Relaxed structures from a DFT study of Ni(CH3N(CH3)CH2CHN(CH3)CH3) adsorbed on Si-terminated NiSi2(111)

They can include metastable forms and reference structures, such as a clean host or a free molecule. Learned potentials proposed many of the starting structures, and made any amorphous part.

A slab (C6H15N2Ni37Si72), relaxed in rev-vdW-DF2 with the first 54 atoms held:
132
Lattice="11.5344 0 0 -5.7672 9.9891 0 0 0 27.5" pbc="T T F"
Si 0 2.22 6
Si 3.845 2.22 6
Si 7.69 2.22 6
Si -1.922 5.55 6
Si 1.922 5.55 6
Si 5.767 5.55 6
Si -3.845 8.879 6
Si 0 8.879 6
Si 3.845 8.879 6
Ni 1.922 1.11 6.785
Ni 5.767 1.11 6.785
Ni 9.612 1.11 6.785
Ni 0 4.44 6.785
Ni 3.845 4.44 6.785
Ni 7.69 4.44 6.785
Ni -1.922 7.769 6.785
Ni 1.922 7.769 6.785
Ni 5.767 7.769 6.785
Si 0 0 7.57
Si 3.845 0 7.57
Si 7.69 0 7.57
Si -1.922 3.33 7.57
Si 1.922 3.33 7.57
Si 5.767 3.33 7.57
Si -3.845 6.659 7.57
Si 0 6.659 7.57
Si 3.845 6.659 7.57
Si 1.922 1.11 9.139
Si 5.767 1.11 9.139
Si 9.612 1.11 9.139
Si 0 4.44 9.139
Si 3.845 4.44 9.139
Si 7.69 4.44 9.139
Si -1.922 7.769 9.139
Si 1.922 7.769 9.139
Si 5.767 7.769 9.139
Ni 0 0 9.924
Ni 3.845 0 9.924
Ni 7.69 0 9.924
Ni -1.922 3.33 9.924
Ni 1.922 3.33 9.924
Ni 5.767 3.33 9.924
Ni -3.845 6.659 9.924
Ni 0 6.659 9.924
Ni 3.845 6.659 9.924
Si 0 2.22 10.709
Si 3.845 2.22 10.709
Si 7.69 2.22 10.709
Si -1.922 5.55 10.709
Si 1.922 5.55 10.709
Si 5.767 5.55 10.709
Si -3.845 8.879 10.709
Si 0 8.879 10.709
Si 3.845 8.879 10.709
Si -1.891 3.316 12.277
Si 1.958 3.306 12.284
Si 5.796 3.307 12.283
Si -3.808 6.638 12.276
Si 0.026 6.64 12.278
Si 3.878 6.623 12.259
Si -5.722 9.976 12.264
Si -1.892 9.974 12.28
Si 1.939 9.978 12.268
Ni 3.879 8.852 12.983
Ni 0.032 2.196 13.065
Ni 3.881 2.194 13.102
Ni 7.727 2.2 13.068
Ni -1.89 5.533 13.068
Ni 1.959 5.532 13.064
Ni 5.801 5.531 13.067
Ni -3.81 8.859 13.06
Ni 0.031 8.86 13.065
Si 0.035 4.416 13.847
Si 1.947 1.081 13.894
Si 5.817 1.082 13.895
Si 9.648 1.085 13.862
Si 3.882 4.422 13.88
Si 7.724 4.418 13.856
Si -1.889 7.755 13.862
Si 1.956 7.754 13.852
Si 5.811 7.751 13.856
Si 3.904 8.856 15.234
Si 1.987 5.54 15.447
Si 0.043 2.181 15.466
Si 3.897 2.177 15.49
Si 7.746 2.193 15.467
Si -1.866 5.516 15.453
Si 5.818 5.532 15.452
Si -3.78 8.86 15.458
Si 0.044 8.861 15.464
Ni 0.063 4.412 16.141
Ni 1.968 7.761 16.148
Ni 1.955 1.068 16.216
Ni 5.831 1.076 16.212
Ni 9.659 1.079 16.159
Ni 3.902 4.419 16.204
Ni 7.741 4.417 16.156
Ni -1.867 7.738 16.162
Ni 5.843 7.754 16.157
Si -1.866 3.303 16.92
Si 1.972 3.312 16.863
Si 5.831 3.306 16.901
Si -3.79 6.632 16.892
Si 0.054 6.627 16.886
Si -1.873 9.949 16.947
Si 3.9 6.59 16.977
Si 0.06 0.011 17.126
Si 1.971 9.979 17.075
Ni 3.92 8.794 17.444
N 7.804 0.028 19.101
H 9.988 1.554 19.183
H 8.051 2.142 19.218
H 1.358 8.02 19.214
C 3.482 9.504 19.244
N 0.106 0.307 19.274
H 1.995 1.245 19.35
H 0.606 2.362 19.27
H 0.075 9.261 19.343
H 6.41 1.538 19.526
H 5.739 8.199 19.525
H -4.136 8.858 19.527
C 1.103 8.999 19.637
C 10.23 0.599 19.675
C 7.477 1.342 19.703
C 0.972 1.423 19.707
C -5.168 9.031 19.867
H 3.446 8.697 19.994
H 1.185 8.969 20.737
H 10.24 0.772 20.772
H 7.68 1.326 20.786
H 0.966 1.499 20.808
H -5.187 9.105 20.968

A slab (C6H15N2Ni37Si72), relaxed in rev-vdW-DF2 with the first 54 atoms held:
132
Lattice="11.5344 0 0 -5.7672 9.9891 0 0 0 27.5" pbc="T T F"
Si 0 2.22 6
Si 3.845 2.22 6
Si 7.69 2.22 6
Si -1.922 5.55 6
Si 1.922 5.55 6
Si 5.767 5.55 6
Si -3.845 8.879 6
Si 0 8.879 6
Si 3.845 8.879 6
Ni 1.922 1.11 6.785
Ni 5.767 1.11 6.785
Ni 9.612 1.11 6.785
Ni 0 4.44 6.785
Ni 3.845 4.44 6.785
Ni 7.69 4.44 6.785
Ni -1.922 7.769 6.785
Ni 1.922 7.769 6.785
Ni 5.767 7.769 6.785
Si 0 0 7.57
Si 3.845 0 7.57
Si 7.69 0 7.57
Si -1.922 3.33 7.57
Si 1.922 3.33 7.57
Si 5.767 3.33 7.57
Si -3.845 6.659 7.57
Si 0 6.659 7.57
Si 3.845 6.659 7.57
Si 1.922 1.11 9.139
Si 5.767 1.11 9.139
Si 9.612 1.11 9.139
Si 0 4.44 9.139
Si 3.845 4.44 9.139
Si 7.69 4.44 9.139
Si -1.922 7.769 9.139
Si 1.922 7.769 9.139
Si 5.767 7.769 9.139
Ni 0 0 9.924
Ni 3.845 0 9.924
Ni 7.69 0 9.924
Ni -1.922 3.33 9.924
Ni 1.922 3.33 9.924
Ni 5.767 3.33 9.924
Ni -3.845 6.659 9.924
Ni 0 6.659 9.924
Ni 3.845 6.659 9.924
Si 0 2.22 10.709
Si 3.845 2.22 10.709
Si 7.69 2.22 10.709
Si -1.922 5.55 10.709
Si 1.922 5.55 10.709
Si 5.767 5.55 10.709
Si -3.845 8.879 10.709
Si 0 8.879 10.709
Si 3.845 8.879 10.709
Si -1.889 3.312 12.275
Si 1.955 3.317 12.274
Si 5.796 3.309 12.281
Si -3.805 6.635 12.278
Si 0.035 6.633 12.275
Si 3.881 6.631 12.264
Si -5.726 9.976 12.267
Si -1.894 9.972 12.28
Si 1.944 9.972 12.269
Ni 3.877 8.859 13.006
Ni 0.038 2.201 13.066
Ni 3.868 2.205 13.075
Ni 7.728 2.198 13.066
Ni -1.881 5.524 13.067
Ni 1.971 5.535 13.082
Ni 5.8 5.527 13.066
Ni 0.032 8.847 13.056
Ni -3.814 8.859 13.068
Si 5.802 1.081 13.82
Si 5.803 7.74 13.843
Si 1.956 1.087 13.877
Si 9.651 1.09 13.85
Si 0.045 4.423 13.853
Si 3.889 4.416 13.901
Si 7.729 4.416 13.855
Si -1.885 7.743 13.854
Si 1.956 7.755 13.869
Si 3.911 8.848 15.279
Si 0.058 2.188 15.448
Si 3.885 2.192 15.46
Si 7.743 2.166 15.469
Si -1.856 5.505 15.453
Si 2.003 5.541 15.473
Si 5.824 5.504 15.454
Si 0.058 8.841 15.461
Si -3.785 8.851 15.452
Ni 5.792 1.063 16.084
Ni 9.676 1.077 16.147
Ni 5.832 7.73 16.138
Ni 1.971 1.077 16.203
Ni 0.08 4.418 16.155
Ni 3.919 4.4 16.239
Ni 7.752 4.394 16.16
Ni -1.873 7.719 16.159
Ni 1.981 7.769 16.172
Si 5.861 3.231 16.929
Si -1.846 3.292 16.889
Si 1.978 3.298 16.903
Si -3.787 6.608 16.881
Si 0.07 6.645 16.905
Si 3.913 6.6 16.94
Si -1.862 9.943 16.887
Si -5.691 9.969 16.924
Si 7.704 0.079 17.095
Ni 3.916 8.836 17.508
C 7.38 0.515 19.021
N 6.735 1.817 19.278
H 8.474 3.023 19.326
H 0.894 9.724 19.326
H 4.795 1.009 19.368
H 1.817 7.795 19.443
H 9.413 1.091 19.504
N 3.574 8.999 19.538
C 8.685 0.32 19.8
H 6.98 3.814 19.835
C 5.447 1.682 19.947
C 7.542 2.87 19.887
H 3.292 6.946 19.934
H 5.486 9.813 19.942
H 4.957 2.666 20.002
C 2.734 7.886 20.038
H 5.388 8.034 20.03
C 4.863 8.969 20.266
H 8.512 0.41 20.894
H 5.555 1.276 20.977
H 7.783 2.667 20.952
H 2.48 8.047 21.103
H 4.693 9.034 21.358

A slab (C6H15N2Ni37Si72), relaxed in rev-vdW-DF2 with the first 54 atoms held:
132
Lattice="11.5344 0 0 -5.7672 9.9891 0 0 0 27.5" pbc="T T F"
Si 0 2.22 6
Si 3.845 2.22 6
Si 7.69 2.22 6
Si -1.922 5.55 6
Si 1.922 5.55 6
Si 5.767 5.55 6
Si -3.845 8.879 6
Si 0 8.879 6
Si 3.845 8.879 6
Ni 1.922 1.11 6.785
Ni 5.767 1.11 6.785
Ni 9.612 1.11 6.785
Ni 0 4.44 6.785
Ni 3.845 4.44 6.785
Ni 7.69 4.44 6.785
Ni -1.922 7.769 6.785
Ni 1.922 7.769 6.785
Ni 5.767 7.769 6.785
Si 0 0 7.57
Si 3.845 0 7.57
Si 7.69 0 7.57
Si -1.922 3.33 7.57
Si 1.922 3.33 7.57
Si 5.767 3.33 7.57
Si -3.845 6.659 7.57
Si 0 6.659 7.57
Si 3.845 6.659 7.57
Si 1.922 1.11 9.139
Si 5.767 1.11 9.139
Si 9.612 1.11 9.139
Si 0 4.44 9.139
Si 3.845 4.44 9.139
Si 7.69 4.44 9.139
Si -1.922 7.769 9.139
Si 1.922 7.769 9.139
Si 5.767 7.769 9.139
Ni 0 0 9.924
Ni 3.845 0 9.924
Ni 7.69 0 9.924
Ni -1.922 3.33 9.924
Ni 1.922 3.33 9.924
Ni 5.767 3.33 9.924
Ni -3.845 6.659 9.924
Ni 0 6.659 9.924
Ni 3.845 6.659 9.924
Si 0 2.22 10.709
Si 3.845 2.22 10.709
Si 7.69 2.22 10.709
Si -1.922 5.55 10.709
Si 1.922 5.55 10.709
Si 5.767 5.55 10.709
Si -3.845 8.879 10.709
Si 0 8.879 10.709
Si 3.845 8.879 10.709
Si -1.896 3.312 12.278
Si 1.961 3.306 12.271
Si 5.8 3.306 12.276
Si -3.822 6.638 12.277
Si 3.9 6.646 12.267
Si 0.023 6.653 12.266
Si -5.728 9.969 12.279
Si -1.898 9.967 12.28
Si 1.955 9.975 12.279
Ni 1.972 5.545 12.991
Ni 0.04 2.201 13.061
Ni 3.875 2.2 13.063
Ni 7.722 2.201 13.063
Ni -1.896 5.54 13.053
Ni 5.802 5.514 13.097
Ni -3.815 8.85 13.086
Ni 0.031 8.862 13.067
Ni 3.889 8.858 13.065
Si 9.648 1.089 13.841
Si 0.044 4.433 13.791
Si 1.963 7.754 13.835
Si 1.965 1.087 13.856
Si 5.8 1.094 13.854
Si 3.873 4.406 13.875
Si 7.737 4.409 13.886
Si -1.887 7.75 13.879
Si 5.803 7.733 13.886
Si 1.981 5.53 15.274
Si 0.077 2.19 15.445
Si -1.876 5.551 15.442
Si 0.046 8.842 15.45
Si 3.925 8.844 15.45
Si 3.889 2.173 15.471
Si 7.731 2.172 15.454
Si 5.815 5.472 15.49
Si -3.808 8.831 15.473
Ni 0.055 4.459 16.049
Ni 9.685 1.087 16.143
Ni 1.992 7.753 16.128
Ni 1.965 1.061 16.16
Ni 5.817 1.067 16.16
Ni 3.857 4.372 16.181
Ni 7.784 4.372 16.209
Ni -1.88 7.749 16.211
Ni 5.818 7.697 16.213
Si -1.762 3.296 16.882
Si 5.819 3.287 16.927
Si -3.79 6.6 16.912
Si 0.031 6.669 16.929
Si -5.721 9.942 16.924
Si -1.882 9.972 16.914
Si 1.986 9.967 16.876
Si 1.827 3.247 17.025
Si 3.909 6.638 16.953
Ni 1.953 5.599 17.522
N -1.393 3.277 18.937
H -1.156 5.388 18.925
C 1.379 3.251 18.957
H 3.906 3.788 19.036
H 9.384 1.302 19.17
H -0.024 1.726 19.194
H 8.15 2.594 19.183
H 8.716 4.808 19.169
C -0.022 2.804 19.425
C -1.767 4.625 19.427
N 1.967 4.593 19.374
C 9.159 2.316 19.521
H 1.993 2.47 19.452
C 3.361 4.343 19.81
H 3.872 5.303 19.962
H 0.303 5.639 20.182
H -0.085 2.895 20.527
H -1.639 4.676 20.52
C 1.299 5.309 20.476
H 9.208 2.363 20.622
H 1.894 6.204 20.702
H 3.365 3.76 20.753
H 1.239 4.687 21.391

A slab (C6H15N2Ni37Si72), relaxed in rev-vdW-DF2 with the first 54 atoms held:
132
Lattice="11.5344 0 0 -5.7672 9.9891 0 0 0 27.5" pbc="T T F"
Si 0 2.22 6
Si 3.845 2.22 6
Si 7.69 2.22 6
Si -1.922 5.55 6
Si 1.922 5.55 6
Si 5.767 5.55 6
Si -3.845 8.879 6
Si 0 8.879 6
Si 3.845 8.879 6
Ni 1.922 1.11 6.785
Ni 5.767 1.11 6.785
Ni 9.612 1.11 6.785
Ni 0 4.44 6.785
Ni 3.845 4.44 6.785
Ni 7.69 4.44 6.785
Ni -1.922 7.769 6.785
Ni 1.922 7.769 6.785
Ni 5.767 7.769 6.785
Si 0 0 7.57
Si 3.845 0 7.57
Si 7.69 0 7.57
Si -1.922 3.33 7.57
Si 1.922 3.33 7.57
Si 5.767 3.33 7.57
Si -3.845 6.659 7.57
Si 0 6.659 7.57
Si 3.845 6.659 7.57
Si 1.922 1.11 9.139
Si 5.767 1.11 9.139
Si 9.612 1.11 9.139
Si 0 4.44 9.139
Si 3.845 4.44 9.139
Si 7.69 4.44 9.139
Si -1.922 7.769 9.139
Si 1.922 7.769 9.139
Si 5.767 7.769 9.139
Ni 0 0 9.924
Ni 3.845 0 9.924
Ni 7.69 0 9.924
Ni -1.922 3.33 9.924
Ni 1.922 3.33 9.924
Ni 5.767 3.33 9.924
Ni -3.845 6.659 9.924
Ni 0 6.659 9.924
Ni 3.845 6.659 9.924
Si 0 2.22 10.709
Si 3.845 2.22 10.709
Si 7.69 2.22 10.709
Si -1.922 5.55 10.709
Si 1.922 5.55 10.709
Si 5.767 5.55 10.709
Si -3.845 8.879 10.709
Si 0 8.879 10.709
Si 3.845 8.879 10.709
Si -1.88 3.316 12.266
Si 1.961 3.307 12.274
Si 5.792 3.322 12.263
Si -3.811 6.649 12.278
Si 0.035 6.636 12.28
Si 3.874 6.64 12.281
Si -5.732 9.97 12.274
Si -1.893 9.976 12.274
Si 1.951 9.964 12.269
Ni 7.72 2.205 13.007
Ni 0.037 2.202 13.067
Ni 3.893 2.206 13.083
Ni -1.887 5.525 13.069
Ni 1.96 5.514 13.075
Ni 5.801 5.532 13.066
Ni -3.809 8.867 13.066
Ni 0.026 8.862 13.053
Ni 3.878 8.866 13.063
Si 9.652 1.09 13.849
Si 7.722 4.422 13.848
Si 1.953 7.75 13.819
Si 1.968 1.093 13.855
Si 5.811 1.079 13.87
Si 0.038 4.415 13.879
Si 3.889 4.423 13.902
Si -1.887 7.751 13.852
Si 5.803 7.754 13.852
Si 7.752 2.195 15.28
Si 0.062 2.187 15.447
Si 3.933 2.197 15.473
Si -1.859 5.514 15.454
Si 1.978 5.499 15.46
Si 5.817 5.522 15.456
Si -3.79 8.858 15.451
Si 0.054 8.851 15.46
Si 3.883 8.852 15.464
Ni 9.676 1.081 16.147
Ni 7.747 4.413 16.144
Ni 1.953 7.716 16.083
Ni 2.002 1.088 16.157
Ni 5.854 1.062 16.173
Ni 0.056 4.397 16.205
Ni 3.907 4.424 16.239
Ni -1.882 7.737 16.156
Ni 5.817 7.747 16.156
Si -1.842 3.308 16.927
Si 1.981 3.293 16.907
Si 5.807 3.32 16.945
Si -3.804 6.64 16.888
Si 0.049 6.638 16.884
Si 3.863 6.693 16.927
Si -5.704 9.977 16.886
Si -1.844 9.96 16.906
Si 2.056 9.86 17.095
Ni 7.747 2.204 17.508
C 2.269 9.362 19.021
N 3.072 8.15 19.276
H 4.988 9.049 19.328
H 1.234 9.13 19.326
H 5.795 0.903 19.444
H 1.4 6.877 19.363
H 9.555 0.842 19.504
N 7.717 1.822 19.539
C 8.523 0.598 19.8
H 4.922 7.359 19.836
H 5.799 2.605 19.936
H 9.379 3.069 19.944
C 2.308 7.103 19.943
C 4.387 8.319 19.888
C 6.334 1.651 20.039
H 7.791 3.876 20.03
H 2.912 6.185 20
C 8.337 2.953 20.267
H 8.515 0.403 20.894
H 2.009 7.401 20.972
H 4.33 8.629 20.953
H 6.347 1.35 21.104
H 8.306 2.774 21.359

A slab (C6H15N2Ni37Si72), relaxed in rev-vdW-DF2 with the first 54 atoms held:
132
Lattice="11.5344 0 0 -5.7672 9.9891 0 0 0 27.5" pbc="T T F"
Si 0 2.22 6
Si 3.845 2.22 6
Si 7.69 2.22 6
Si -1.922 5.55 6
Si 1.922 5.55 6
Si 5.767 5.55 6
Si -3.845 8.879 6
Si 0 8.879 6
Si 3.845 8.879 6
Ni 1.922 1.11 6.785
Ni 5.767 1.11 6.785
Ni 9.612 1.11 6.785
Ni 0 4.44 6.785
Ni 3.845 4.44 6.785
Ni 7.69 4.44 6.785
Ni -1.922 7.769 6.785
Ni 1.922 7.769 6.785
Ni 5.767 7.769 6.785
Si 0 0 7.57
Si 3.845 0 7.57
Si 7.69 0 7.57
Si -1.922 3.33 7.57
Si 1.922 3.33 7.57
Si 5.767 3.33 7.57
Si -3.845 6.659 7.57
Si 0 6.659 7.57
Si 3.845 6.659 7.57
Si 1.922 1.11 9.139
Si 5.767 1.11 9.139
Si 9.612 1.11 9.139
Si 0 4.44 9.139
Si 3.845 4.44 9.139
Si 7.69 4.44 9.139
Si -1.922 7.769 9.139
Si 1.922 7.769 9.139
Si 5.767 7.769 9.139
Ni 0 0 9.924
Ni 3.845 0 9.924
Ni 7.69 0 9.924
Ni -1.922 3.33 9.924
Ni 1.922 3.33 9.924
Ni 5.767 3.33 9.924
Ni -3.845 6.659 9.924
Ni 0 6.659 9.924
Ni 3.845 6.659 9.924
Si 0 2.22 10.709
Si 3.845 2.22 10.709
Si 7.69 2.22 10.709
Si -1.922 5.55 10.709
Si 1.922 5.55 10.709
Si 5.767 5.55 10.709
Si -3.845 8.879 10.709
Si 0 8.879 10.709
Si 3.845 8.879 10.709
Si -1.894 3.315 12.28
Si 1.94 3.321 12.262
Si 5.81 3.317 12.267
Si -3.807 6.632 12.279
Si 0.034 6.641 12.285
Si 3.88 6.645 12.275
Si -5.741 9.967 12.276
Si -1.889 9.957 12.263
Si 1.961 9.97 12.275
Ni 3.874 2.201 12.999
Ni 0.031 2.2 13.059
Ni 7.721 2.2 13.066
Ni -1.884 5.526 13.097
Ni 1.967 5.527 13.073
Ni 5.803 5.525 13.064
Ni -3.808 8.853 13.052
Ni 0.035 8.871 13.074
Ni 3.881 8.861 13.069
Si 1.958 1.085 13.815
Si 5.804 7.743 13.849
Si 5.81 1.099 13.869
Si 9.642 1.092 13.856
Si 0.048 4.414 13.879
Si 3.892 4.418 13.866
Si 7.718 4.411 13.889
Si 1.961 7.75 13.856
Si -1.88 7.752 13.876
Si 3.91 2.192 15.264
Si 0.049 2.193 15.442
Si -3.782 8.844 15.429
Si 7.745 2.194 15.47
Si -1.867 5.506 15.48
Si 1.991 5.517 15.465
Si 5.819 5.512 15.467
Si 3.898 8.842 15.457
Si 0.061 8.862 15.461
Ni 1.98 1.073 16.096
Ni 5.829 7.739 16.146
Ni 5.827 1.104 16.178
Ni 9.671 1.08 16.156
Ni 0.065 4.402 16.2
Ni 3.917 4.401 16.175
Ni 7.725 4.396 16.202
Ni -1.855 7.74 16.2
Ni 1.978 7.736 16.158
Si -1.869 3.292 16.919
Si 1.963 3.292 16.923
Si -3.79 6.643 16.862
Si 0.071 6.628 16.907
Si 3.906 6.627 16.938
Si -1.876 9.931 16.922
Si -5.715 9.957 16.877
Si 1.981 9.954 16.91
Si 5.822 3.33 17.153
Ni 3.844 2.15 17.535
H 8.034 2.7 19.246
H 7.687 4.998 19.185
H 1.341 3.071 19.324
N 6.12 3.583 19.263
H 6.043 5.699 19.256
H 1.78 0.427 19.364
H 6.693 1.535 19.35
C 4.066 2.175 19.546
H 4.211 4.345 19.596
C 6.692 4.897 19.634
H 4.709 1.305 19.744
C 7.049 2.512 19.696
C 4.786 3.46 19.913
C 2.332 0.64 20.302
N 2.881 1.986 20.319
C 1.868 3.014 20.311
H -2.622 9.895 20.397
H 2.296 4.005 20.511
H 6.771 4.969 20.732
H 7.136 2.516 20.796
H 4.941 3.524 21.012
H 1.641 0.517 21.149
H 1.116 2.794 21.082
